Relaxed structures from a DFT study of N in place of O at the 180° domain wall on (010) in polar orthorhombic (Pca21) Hf0.5Zr0.5O2

They can include metastable forms and reference structures, such as a clean host or a free molecule. Learned potentials proposed many of the starting structures, and made any amorphous part.

The defect with the wall at one place (Hf28NO111Zr28, charge -1), relaxed in r2SCAN+rVV10:
168
Lattice="5.0325 5.3034 0 -5.0325 5.3034 0 0.0008 0.0001 35.5588" pbc="T T T"
O -1.269 1.384 0.218
O -3.801 6.567 0.223
O 1.231 6.567 0.222
O -1.269 6.687 0.218
Hf 0.014 2.828 1.171
Zr -2.505 5.123 1.177
Zr 2.528 5.123 1.177
Hf 0.014 8.132 1.171
O 1.876 3.307 2.141
O 1.876 8.61 2.141
O -0.63 4.594 2.17
O -0.63 9.897 2.17
O -0.619 1.942 2.901
O -3.147 5.962 2.926
O 1.886 5.962 2.926
O -0.619 7.245 2.901
Hf 0.04 0.171 3.896
Hf 0.04 5.475 3.896
Zr -2.476 7.782 3.891
Zr 2.556 7.782 3.891
O -1.209 3.879 4.875
O -3.74 4.071 4.873
O 1.293 4.071 4.873
O -1.209 9.183 4.875
O 1.287 1.419 5.27
O -1.214 6.532 5.269
O 3.819 6.532 5.269
O 1.287 6.722 5.27
Hf 0.041 2.825 6.261
Zr -2.476 5.132 6.269
Zr 2.557 5.131 6.269
Hf 0.04 8.129 6.261
O 1.887 3.312 7.218
O -0.617 4.599 7.243
O 1.887 8.615 7.218
O -0.617 9.902 7.243
O -0.635 1.944 7.974
O -3.161 5.965 8.002
O 1.872 5.965 8.003
O -0.635 7.248 7.974
Hf 0.01 0.182 8.986
Hf 0.01 5.485 8.986
Zr -2.509 7.782 8.983
Zr 2.524 7.782 8.983
O 1.225 3.921 9.922
O -1.276 4.045 9.925
O 3.757 4.045 9.925
O 1.226 9.224 9.922
O 1.255 1.386 10.352
O -1.245 6.58 10.355
O 3.787 6.58 10.356
O 1.255 6.69 10.351
Hf -0.024 2.837 11.332
Zr -2.536 5.13 11.339
Zr 2.495 5.131 11.339
Hf -0.022 8.139 11.329
O -1.885 3.313 12.278
O 0.622 4.605 12.304
O -1.882 8.618 12.275
O 0.624 9.906 12.305
O 0.624 1.944 13.031
O 0.623 7.249 13.034
O -1.878 5.976 13.056
O 3.15 5.975 13.059
Zr -2.552 7.792 14.049
Hf -0.039 0.175 14.052
Hf -0.036 5.483 14.058
Zr 2.472 7.793 14.057
O 1.205 3.881 15.009
O -1.303 4.088 15.011
O 3.735 4.086 15.013
O 1.198 9.184 15.023
O -1.275 1.431 15.403
O -3.805 6.529 15.39
O 1.225 6.533 15.404
O -1.275 6.738 15.4
Hf -0.03 2.828 16.409
Zr -2.552 5.144 16.436
Zr 2.486 5.133 16.444
Hf -0.047 8.141 16.438
O -1.844 3.333 17.378
O 0.649 4.592 17.397
O -1.858 8.641 17.381
O 0.678 9.883 17.428
O 0.67 1.921 18.059
O -1.811 5.992 18.117
O 3.184 5.998 18.134
O 0.675 7.232 18.104
Hf -0.007 5.479 19.132
Zr 2.498 7.796 19.122
Hf -0.003 0.196 19.17
Zr -2.563 7.754 19.185
O 1.234 3.932 20.096
O -1.267 4.069 20.098
O 3.768 4.077 20.148
O 1.229 9.162 20.129
O -1.307 1.428 20.503
O 1.238 6.539 20.506
N -3.797 6.555 20.506
O -1.22 6.718 20.498
Hf 0.008 2.794 21.46
Zr 2.497 5.14 21.493
Zr -2.556 5.173 21.457
Hf -0.008 8.127 21.497
O -1.84 3.301 22.492
O 0.686 4.56 22.519
O -1.837 8.622 22.493
O 0.667 9.858 22.546
O 0.636 1.934 23.243
O -1.847 5.974 23.234
O 3.185 5.959 23.242
O 0.661 7.214 23.208
Hf -0.03 0.164 24.206
Hf -0.035 5.459 24.19
Zr -2.554 7.776 24.188
Zr 2.493 7.789 24.174
O 1.229 3.861 25.23
O -1.271 4.076 25.227
O 3.759 4.073 25.226
O 1.231 9.162 25.23
O -1.296 1.427 25.604
O -3.823 6.509 25.611
O 1.201 6.504 25.597
O -1.296 6.729 25.598
Hf -0.03 2.808 26.571
Zr -2.546 5.128 26.577
Zr 2.482 5.134 26.571
Hf -0.03 8.109 26.567
O -1.84 3.326 27.591
O 0.663 4.561 27.618
O -1.842 8.629 27.589
O 0.664 9.863 27.617
O 0.65 1.918 28.297
O -1.855 5.972 28.322
O 3.177 5.971 28.322
O 0.652 7.22 28.293
Hf -0.04 0.16 29.29
Hf -0.039 5.463 29.291
Zr -2.556 7.781 29.282
Zr 2.476 7.779 29.283
O 1.216 3.865 30.307
O -1.286 4.073 30.305
O 3.746 4.073 30.305
O 1.216 9.167 30.306
O -1.3 1.421 30.688
O -3.832 6.516 30.686
O 1.201 6.517 30.686
O -1.3 6.726 30.687
Hf -0.043 2.815 31.662
Zr -2.56 5.129 31.667
Zr 2.473 5.128 31.667
Hf -0.044 8.119 31.662
O -1.884 3.31 32.646
O -1.884 8.613 32.646
O 0.619 4.586 32.671
O 0.619 9.89 32.671
O 0.628 1.939 33.398
O -1.88 5.957 33.426
O 3.153 5.956 33.427
O 0.628 7.242 33.398
Hf -0.019 0.175 34.386
Hf -0.019 5.479 34.386
Zr -2.533 7.774 34.381
Zr 2.499 7.774 34.38
O -1.239 3.918 35.348
O -1.239 9.222 35.348
O -3.77 4.033 35.351
O 1.262 4.033 35.351

The defect with the wall at one place (Hf28NO111Zr28, charge -1), relaxed in r2SCAN+rVV10:
168
Lattice="5.0325 5.3034 0 -5.0325 5.3034 0 0.0008 0.0001 35.5588" pbc="T T T"
O -1.192 1.375 0.202
O -3.724 6.569 0.205
O 1.309 6.569 0.205
O -1.192 6.679 0.203
Hf 0.084 2.824 1.182
Zr -2.431 5.117 1.19
Zr 2.599 5.118 1.187
Hf 0.087 8.127 1.183
O -3.084 3.298 2.127
O 1.946 3.3 2.126
O -0.558 4.59 2.156
O -0.563 9.891 2.155
O -0.562 1.928 2.881
O -3.09 5.959 2.907
O 1.944 5.958 2.909
O -0.558 7.232 2.884
Hf 0.098 0.161 3.903
Hf 0.107 5.464 3.911
Zr -2.413 7.778 3.899
Zr 2.616 7.772 3.905
O -1.135 3.86 4.863
O -3.673 4.067 4.857
O 1.366 4.068 4.871
O -1.141 9.165 4.867
O 1.337 1.419 5.243
O 3.869 6.513 5.247
O -1.163 6.516 5.25
O 1.339 6.717 5.256
Hf 0.098 2.81 6.277
Zr -2.424 5.124 6.266
Zr 2.627 5.112 6.299
Hf 0.093 8.118 6.284
O -3.113 3.309 7.218
O 1.89 3.324 7.252
O -0.6 4.57 7.257
O -0.587 9.869 7.259
O -0.631 1.908 7.939
O -3.142 5.975 7.934
O 1.896 5.973 7.986
O -0.594 7.207 7.954
Hf 0.104 0.199 9.033
Hf 0.081 5.464 8.978
Zr -2.455 7.754 9.024
Zr 2.587 7.78 8.976
O -3.706 4.021 9.937
O -1.173 3.886 9.951
O 1.333 4.096 9.984
O -1.178 9.187 9.999
O 3.819 6.542 10.349
O -1.129 6.529 10.352
N -3.694 6.7 10.359
O 1.331 6.72 10.36
Hf 0.097 2.798 11.308
Zr -2.468 5.17 11.311
Hf 0.081 8.124 11.335
Zr 2.588 5.137 11.352
O -3.15 3.347 12.341
O 1.898 3.356 12.37
O -0.598 4.6 12.369
O -0.604 9.891 12.372
O -0.596 1.935 13.056
O -3.101 5.977 13.12
O 1.911 5.998 13.089
O -0.595 7.251 13.063
Hf 0.1 0.182 14.047
Hf 0.087 5.475 14.033
Zr -2.423 7.793 14.047
Zr 2.614 7.805 14.032
O -1.167 3.878 15.079
O -3.697 4.093 15.079
O 1.333 4.097 15.079
O -1.165 9.185 15.077
O -1.142 1.226 15.446
O 1.363 6.756 15.449
O 1.355 1.446 15.462
O -1.141 6.527 15.453
Hf 0.092 2.83 16.423
Zr -2.421 5.15 16.425
Zr 2.611 5.153 16.42
Hf 0.095 8.129 16.418
O -3.128 3.345 17.442
O 1.904 3.346 17.441
O -0.602 4.58 17.468
O -0.601 9.884 17.465
O -0.588 1.934 18.145
O -0.587 7.239 18.145
O -3.114 5.989 18.173
O 1.917 5.99 18.169
Hf 0.102 0.175 19.14
Hf 0.103 5.48 19.142
Zr -2.413 7.797 19.132
Zr 2.618 7.796 19.133
O -1.152 3.879 20.157
O -3.684 4.087 20.155
O 1.349 4.088 20.154
O -1.152 9.182 20.156
O -1.138 1.227 20.536
O 1.363 1.436 20.537
O -1.138 6.531 20.537
O 1.363 6.739 20.537
Hf 0.107 2.827 21.513
Zr -2.409 5.141 21.517
Zr 2.624 5.14 21.517
Hf 0.106 8.131 21.513
O -3.085 3.32 22.496
O 1.948 3.32 22.496
O -0.557 4.597 22.521
O -0.557 9.9 22.522
O -0.564 1.948 23.248
O -0.564 7.251 23.248
O -3.09 5.966 23.276
O 1.943 5.966 23.276
Hf 0.082 0.183 24.237
Hf 0.082 5.486 24.237
Zr -2.436 7.781 24.23
Zr 2.596 7.781 24.23
O 1.302 3.924 25.198
O -1.198 4.039 25.202
O 1.302 9.228 25.198
O -1.198 9.342 25.202
O -1.169 1.27 25.631
O -1.169 6.573 25.631
O -3.7 6.693 25.628
O 1.332 6.693 25.628
Hf 0.049 2.832 26.582
Zr -2.465 5.127 26.586
Zr 2.567 5.128 26.586
Hf 0.049 8.136 26.582
O -1.815 3.309 27.55
O -4.34 4.596 27.579
O 0.693 4.596 27.579
O -1.815 8.613 27.55
O 0.681 1.942 28.311
O -1.823 5.963 28.335
O 3.21 5.963 28.335
O 0.681 7.246 28.311
Hf 0.023 0.171 29.306
Hf 0.023 5.474 29.306
Zr -2.493 7.782 29.3
Zr 2.539 7.782 29.3
O 1.272 3.877 30.284
O -1.229 4.069 30.282
O 3.803 4.069 30.283
O 1.272 9.18 30.284
O -1.224 1.416 30.68
O -3.755 6.529 30.678
O 1.278 6.529 30.678
O -1.224 6.719 30.68
Hf 0.023 2.821 31.672
Zr -2.493 5.127 31.677
Zr 2.539 5.127 31.678
Hf 0.023 8.124 31.672
O -1.824 3.306 32.627
O -1.824 8.609 32.627
O -4.351 4.593 32.652
O 0.681 4.593 32.652
O 0.698 1.937 33.383
O -1.808 5.957 33.412
O 3.225 5.958 33.412
O 0.698 7.24 33.383
Hf 0.054 0.173 34.397
Hf 0.054 5.476 34.396
Zr -2.46 7.773 34.392
Zr 2.572 7.773 34.391
O -1.161 3.91 35.33
O -3.693 4.035 35.335
O 1.339 4.035 35.334
O -1.161 9.214 35.331

The defect with the wall at one place (Hf28NO111Zr28, charge -1), relaxed in r2SCAN+rVV10:
168
Lattice="5.0325 5.3034 0 -5.0325 5.3034 0 0.0008 0.0001 35.5588" pbc="T T T"
O -1.257 1.386 0.211
O -3.789 6.574 0.215
O 1.243 6.574 0.215
O -1.257 6.689 0.211
Hf 0.024 2.833 1.178
Zr -2.495 5.127 1.184
Zr 2.538 5.126 1.184
Hf 0.023 8.136 1.178
O 1.887 3.309 2.134
O 1.887 8.613 2.134
O -0.619 4.599 2.163
O -0.619 9.903 2.162
O -0.614 1.942 2.893
O -3.142 5.968 2.918
O 1.891 5.968 2.918
O -0.614 7.246 2.893
Hf 0.046 0.173 3.903
Hf 0.046 5.477 3.902
Zr -2.47 7.787 3.898
Zr 2.563 7.786 3.897
O -1.197 3.881 4.868
O -3.728 4.076 4.866
O 1.304 4.076 4.865
O -1.198 9.186 4.866
O 1.289 1.422 5.262
O -1.212 6.536 5.26
O 3.82 6.536 5.261
O 1.289 6.726 5.262
Hf 0.047 2.829 6.269
Zr -2.468 5.133 6.276
Zr 2.563 5.134 6.276
Hf 0.048 8.134 6.266
O -3.14 3.314 7.214
O 1.896 3.312 7.208
O -0.607 4.605 7.235
O -0.61 9.908 7.234
O -0.636 1.946 7.969
O -3.16 5.97 7.992
O 1.873 5.971 7.997
O -0.633 7.249 7.965
Hf 0.012 0.185 8.99
Hf 0.015 5.491 8.994
Zr -2.501 7.785 8.987
Zr 2.522 7.784 8.995
O 1.229 3.923 9.908
O 3.762 4.048 9.914
O -1.277 4.051 9.914
O 1.225 9.229 9.922
O 1.258 1.386 10.339
O -1.244 6.585 10.349
O 3.788 6.58 10.354
O 1.254 6.694 10.351
Hf -0.016 2.839 11.32
Zr -2.533 5.134 11.345
Hf -0.028 8.152 11.348
Zr 2.504 5.119 11.355
O -1.876 3.312 12.265
O 3.146 3.316 12.266
O 0.621 4.61 12.286
O 0.648 9.903 12.318
O 0.624 1.943 13.003
O 0.635 7.252 13.043
O -1.849 5.973 13.054
O 3.142 5.977 13.074
Hf -0.015 5.483 14.046
Zr 2.49 7.79 14.039
Hf -0.012 0.201 14.086
Zr -2.571 7.748 14.102
O 1.228 3.938 15.004
O -1.272 4.06 15.004
O 1.225 9.167 15.036
O 3.763 4.068 15.056
O -1.311 1.421 15.423
O 1.233 6.543 15.426
N -3.8 6.558 15.425
O -1.225 6.712 15.417
Hf 0.003 2.795 16.372
Zr 2.494 5.138 16.405
Zr -2.557 5.172 16.368
Hf -0.011 8.129 16.409
O -1.847 3.299 17.4
O 0.679 4.561 17.43
O -1.843 8.621 17.405
O 0.66 9.859 17.456
O -1.854 5.972 18.147
O 0.653 7.217 18.123
O 0.628 1.936 18.156
O 3.177 5.957 18.157
Hf -0.034 0.164 19.118
Hf -0.038 5.46 19.102
Zr -2.559 7.776 19.1
Zr 2.488 7.789 19.086
O 1.226 3.862 20.142
O -1.275 4.077 20.139
O 3.756 4.074 20.139
O 1.228 9.163 20.142
O -1.299 1.429 20.515
O -3.827 6.508 20.522
O 1.198 6.504 20.509
O -1.3 6.731 20.51
Hf -0.033 2.808 21.483
Zr -2.548 5.13 21.489
Zr 2.48 5.135 21.485
Hf -0.032 8.109 21.479
O -1.838 3.329 22.506
O 0.665 4.559 22.533
O -1.839 8.632 22.504
O 0.666 9.862 22.532
O 0.651 1.917 23.206
O -1.854 5.974 23.231
O 3.178 5.974 23.231
O 0.653 7.22 23.203
Hf -0.042 0.16 24.201
Hf -0.041 5.464 24.202
Zr -2.559 7.784 24.194
Zr 2.473 7.783 24.195
O 1.215 3.859 25.227
O -1.287 4.082 25.225
O 3.746 4.082 25.225
O 1.215 9.162 25.227
O -1.302 1.432 25.595
O -3.833 6.509 25.594
O 1.199 6.509 25.594
O -1.302 6.736 25.595
Hf -0.04 2.811 26.578
Zr -2.558 5.135 26.584
Zr 2.475 5.134 26.584
Hf -0.041 8.115 26.578
O -1.85 3.329 27.586
O 0.655 4.567 27.613
O -1.85 8.633 27.587
O 0.656 9.87 27.613
O 0.652 1.919 28.288
O -1.854 5.978 28.315
O 3.179 5.978 28.315
O 0.652 7.222 28.288
Hf -0.039 0.164 29.299
Hf -0.039 5.467 29.298
Zr -2.557 7.785 29.292
Zr 2.476 7.785 29.292
O 1.212 3.868 30.3
O -1.29 4.079 30.299
O 3.742 4.079 30.299
O 1.212 9.172 30.3
O -1.294 1.425 30.68
O -3.826 6.522 30.68
O 1.207 6.522 30.68
O -1.294 6.729 30.681
Hf -0.043 2.821 31.669
Zr -2.559 5.132 31.675
Zr 2.473 5.132 31.676
Hf -0.043 8.124 31.669
O -1.883 3.312 32.64
O -1.883 8.616 32.64
O 0.621 4.592 32.665
O 0.621 9.896 32.665
O 0.636 1.941 33.391
O -1.871 5.963 33.419
O 3.162 5.963 33.419
O 0.637 7.244 33.391
Hf -0.01 0.179 34.393
Hf -0.01 5.482 34.393
Zr -2.525 7.778 34.388
Zr 2.508 7.778 34.388
O -1.227 3.92 35.341
O -3.759 4.04 35.344
O 1.273 4.039 35.344
O -1.227 9.224 35.341

The defect with the wall at one place (Hf28NO111Zr28, charge -1), relaxed in r2SCAN+rVV10:
168
Lattice="5.0325 5.3034 0 -5.0325 5.3034 0 0.0008 0.0001 35.5588" pbc="T T T"
O -1.254 1.383 0.212
O -3.786 6.571 0.215
O 1.247 6.571 0.215
O -1.254 6.686 0.212
Hf 0.028 2.829 1.178
Zr -2.49 5.123 1.183
Zr 2.542 5.123 1.183
Hf 0.028 8.132 1.178
O 1.891 3.306 2.136
O 1.891 8.61 2.136
O -0.617 4.593 2.164
O -0.616 9.897 2.164
O -0.607 1.937 2.891
O -3.136 5.964 2.917
O 1.896 5.965 2.916
O -0.607 7.24 2.892
Hf 0.057 0.167 3.902
Hf 0.056 5.471 3.901
Zr -2.459 7.783 3.897
Zr 2.573 7.783 3.896
O -1.186 3.869 4.875
O -3.717 4.076 4.874
O 1.315 4.077 4.873
O -1.186 9.173 4.875
O 1.299 1.425 5.258
O -1.202 6.521 5.256
O 3.83 6.521 5.255
O 1.3 6.728 5.258
Hf 0.054 2.817 6.272
Zr -2.459 5.131 6.281
Zr 2.571 5.132 6.278
Hf 0.056 8.12 6.272
O 1.874 3.323 7.236
O 1.875 8.625 7.238
O -0.629 4.577 7.265
O -0.633 9.878 7.264
O -0.647 1.914 7.944
O -0.642 7.218 7.947
O -3.172 5.983 7.971
O 1.861 5.982 7.974
Hf 0.045 0.164 8.99
Hf 0.052 5.467 8.997
Zr -2.466 7.788 8.985
Zr 2.563 7.783 8.992
O -3.72 4.078 9.948
O -1.183 3.864 9.95
O 1.318 4.079 9.956
O -1.188 9.169 9.953
O 1.29 1.426 10.328
O -1.21 6.526 10.336
O 3.822 6.522 10.334
O 1.292 6.724 10.343
Hf 0.058 2.823 11.363
Zr -2.465 5.131 11.356
Zr 2.583 5.117 11.383
Hf 0.051 8.132 11.371
O -3.139 3.309 12.297
O 1.871 3.318 12.316
O -0.616 4.596 12.323
O -0.611 9.893 12.326
O -0.659 1.935 13.045
O -3.168 5.975 13.037
O 1.871 5.973 13.089
O -0.626 7.232 13.058
Hf 0.042 0.221 14.116
Hf 0.024 5.487 14.066
Zr -2.516 7.763 14.114
Zr 2.529 7.782 14.07
O -1.26 4.042 15.006
O 1.248 3.977 15.021
O 1.241 9.212 15.015
O 3.781 4.051 15.052
N 1.274 1.388 15.448
O -1.186 6.582 15.46
O 3.762 6.591 15.453
O 1.272 6.694 15.456
Hf 0.008 2.82 16.38
Zr 2.505 5.132 16.412
Zr -2.551 5.183 16.373
Hf 0 8.147 16.407
O -1.887 3.297 17.382
O 0.655 4.587 17.425
O -1.861 8.619 17.395
O 0.629 9.89 17.433
O 0.618 7.244 18.148
O 0.598 1.961 18.179
O -1.888 5.967 18.173
O 3.145 5.956 18.183
Hf -0.045 0.178 19.122
Hf -0.048 5.476 19.112
Zr -2.567 7.783 19.107
Zr 2.479 7.793 19.091
O 1.22 3.877 20.143
O -1.281 4.078 20.137
O 3.75 4.076 20.138
O 1.221 9.18 20.137
O -1.303 1.431 20.524
O -3.831 6.522 20.529
O 1.194 6.52 20.518
O -1.305 6.735 20.519
Hf -0.037 2.817 21.485
Zr -2.553 5.137 21.489
Zr 2.476 5.142 21.485
Hf -0.036 8.119 21.48
O -1.847 3.335 22.505
O 0.657 4.568 22.533
O -1.846 8.639 22.504
O 0.659 9.871 22.531
O 0.643 1.926 23.21
O -1.862 5.979 23.235
O 3.17 5.978 23.235
O 0.644 7.229 23.207
Hf -0.047 0.166 24.203
Hf -0.046 5.47 24.204
Zr -2.563 7.789 24.194
Zr 2.469 7.787 24.196
O 1.212 3.865 25.227
O -1.29 4.085 25.225
O 3.742 4.085 25.226
O 1.211 9.168 25.226
O -1.305 1.436 25.597
O -3.837 6.514 25.596
O 1.196 6.514 25.596
O -1.305 6.74 25.596
Hf -0.043 2.815 26.579
Zr -2.561 5.138 26.584
Zr 2.472 5.138 26.584
Hf -0.043 8.119 26.579
O -1.853 3.332 27.586
O 0.653 4.57 27.613
O -1.853 8.635 27.587
O 0.653 9.873 27.613
O 0.649 1.922 28.29
O -1.856 5.98 28.316
O 3.176 5.98 28.316
O 0.649 7.226 28.29
Hf -0.04 0.166 29.299
Hf -0.04 5.469 29.299
Zr -2.557 7.786 29.292
Zr 2.475 7.786 29.292
O 1.211 3.869 30.3
O -1.29 4.079 30.299
O 3.742 4.079 30.299
O 1.211 9.173 30.3
O -1.295 1.426 30.681
O -3.826 6.522 30.68
O 1.207 6.522 30.68
O -1.295 6.729 30.682
Hf -0.042 2.82 31.669
Zr -2.558 5.132 31.675
Zr 2.474 5.132 31.675
Hf -0.042 8.124 31.669
O -1.882 3.312 32.64
O -1.882 8.615 32.64
O 0.623 4.591 32.665
O 0.623 9.895 32.665
O 0.638 1.94 33.391
O -1.868 5.961 33.42
O 3.164 5.961 33.42
O 0.638 7.244 33.391
Hf -0.007 0.177 34.393
Hf -0.007 5.481 34.393
Zr -2.521 7.776 34.388
Zr 2.511 7.776 34.388
O -1.223 3.917 35.341
O -3.755 4.037 35.345
O 1.278 4.037 35.345
O -1.223 9.22 35.341

The defect with the wall at one place (Hf28NO111Zr28, charge -1), relaxed in r2SCAN+rVV10:
168
Lattice="5.0325 5.3034 0 -5.0325 5.3034 0 0.0008 0.0001 35.5588" pbc="T T T"
O -1.2 1.382 0.207
O -3.731 6.57 0.21
O 1.301 6.57 0.21
O -1.2 6.686 0.207
Hf 0.082 2.827 1.174
Zr -2.437 5.122 1.179
Zr 2.596 5.122 1.179
Hf 0.082 8.131 1.174
O -3.089 3.305 2.131
O 1.944 3.304 2.132
O -0.564 4.591 2.16
O -0.564 9.894 2.16
O -0.555 1.934 2.887
O -3.084 5.961 2.912
O 1.948 5.962 2.912
O -0.555 7.237 2.887
Hf 0.108 0.163 3.898
Hf 0.108 5.467 3.898
Zr -2.408 7.78 3.893
Zr 2.625 7.78 3.892
O -1.135 3.864 4.871
O -3.666 4.072 4.871
O 1.366 4.072 4.87
O -1.135 9.168 4.872
O -1.151 6.516 5.252
O 3.881 6.515 5.251
O -3.682 6.724 5.254
O 1.351 6.723 5.254
Hf 0.104 2.811 6.269
Zr -2.409 5.126 6.278
Zr 2.621 5.127 6.275
Hf 0.106 8.114 6.27
O -3.109 3.317 7.237
O 1.921 3.319 7.236
O -0.582 4.57 7.264
O -0.587 9.87 7.263
O -0.599 1.906 7.939
O -0.595 7.21 7.942
O -3.126 5.977 7.966
O 1.908 5.976 7.969
Hf 0.095 0.156 8.987
Hf 0.103 5.457 8.995
Zr -2.417 7.782 8.983
Zr 2.613 7.776 8.989
O -3.67 4.075 9.949
O -1.132 3.851 9.954
O 1.369 4.076 9.962
O -1.138 9.155 9.958
O 1.338 1.424 10.323
O -1.163 6.51 10.331
O 3.87 6.506 10.328
O 1.34 6.722 10.336
Hf 0.103 2.809 11.367
Zr -2.42 5.124 11.356
Zr 2.631 5.113 11.387
Hf 0.096 8.117 11.373
O -3.11 3.307 12.307
O 1.894 3.323 12.339
O -0.597 4.57 12.345
O -0.585 9.87 12.347
O -0.631 1.906 13.027
O -3.142 5.976 13.021
O -0.594 7.205 13.041
O 1.896 5.974 13.073
Hf 0.107 0.199 14.121
Hf 0.084 5.465 14.068
Zr -2.452 7.753 14.112
Zr 2.59 7.779 14.066
O -1.17 3.889 15.033
O -3.702 4.016 15.018
O 1.338 4.09 15.064
O -1.174 9.191 15.081
O -1.124 6.536 15.443
O 3.825 6.548 15.442
N -3.688 6.694 15.45
O 1.336 6.711 15.453
Hf 0.106 2.801 16.394
Zr 2.596 5.131 16.436
Zr -2.458 5.165 16.396
Hf 0.091 8.13 16.421
O -3.108 3.326 17.4
O 1.942 3.336 17.43
O -0.549 4.622 17.425
O -0.561 9.911 17.431
O -0.566 1.956 18.166
O -3.072 5.957 18.23
O 1.944 5.977 18.203
O -0.565 7.27 18.174
Hf 0.084 0.195 19.136
Hf 0.073 5.486 19.121
Zr -2.44 7.781 19.137
Zr 2.595 7.793 19.123
O -3.729 3.935 20.12
O 1.302 3.935 20.122
O -1.198 4.041 20.123
O 3.837 4.046 20.122
O -1.167 1.279 20.55
O 1.337 6.708 20.55
O -1.166 6.577 20.556
O -3.703 6.703 20.561
Hf 0.047 2.841 21.483
Zr -2.466 5.137 21.482
Zr 2.564 5.141 21.478
Hf 0.049 8.141 21.478
O -1.809 3.325 22.477
O -4.335 4.598 22.505
O 0.697 4.6 22.506
O -1.811 8.626 22.474
O 0.671 1.956 23.235
O 0.672 7.258 23.232
O -1.833 5.97 23.257
O 3.201 5.97 23.254
Hf 0.012 0.18 24.202
Hf 0.011 5.484 24.204
Zr -2.504 7.791 24.194
Zr 2.528 7.79 24.196
O 1.272 3.881 25.217
O -1.229 4.083 25.215
O 3.804 4.083 25.215
O 1.272 9.184 25.217
O -1.243 1.435 25.599
O -3.774 6.528 25.599
O 1.259 6.528 25.598
O -1.243 6.74 25.599
Hf 0.019 2.823 26.573
Zr -2.499 5.142 26.578
Zr 2.534 5.142 26.578
Hf 0.019 8.127 26.574
O -1.796 3.335 27.578
O -4.323 4.577 27.605
O 0.709 4.577 27.605
O -1.796 8.639 27.578
O 0.703 1.929 28.288
O -1.802 5.982 28.314
O 3.231 5.982 28.313
O 0.703 7.232 28.287
Hf 0.017 0.17 29.295
Hf 0.017 5.474 29.295
Zr -2.5 7.79 29.287
Zr 2.533 7.79 29.287
O 1.268 3.873 30.295
O -1.233 4.081 30.293
O 3.8 4.081 30.293
O 1.268 9.177 30.295
O -1.237 1.428 30.677
O -3.768 6.526 30.676
O 1.264 6.526 30.675
O -1.237 6.731 30.677
Hf 0.015 2.823 31.665
Zr -2.502 5.134 31.67
Zr 2.53 5.134 31.67
Hf 0.015 8.126 31.665
O -1.826 3.313 32.634
O -1.827 8.616 32.634
O -4.354 4.593 32.66
O 0.678 4.593 32.66
O 0.693 1.941 33.386
O -1.813 5.962 33.415
O 3.219 5.962 33.415
O 0.693 7.244 33.386
Hf 0.048 0.177 34.389
Hf 0.048 5.48 34.389
Zr -2.467 7.776 34.383
Zr 2.566 7.776 34.383
O -1.169 3.917 35.336
O -3.701 4.036 35.34
O 1.331 4.036 35.34
O -1.169 9.22 35.336
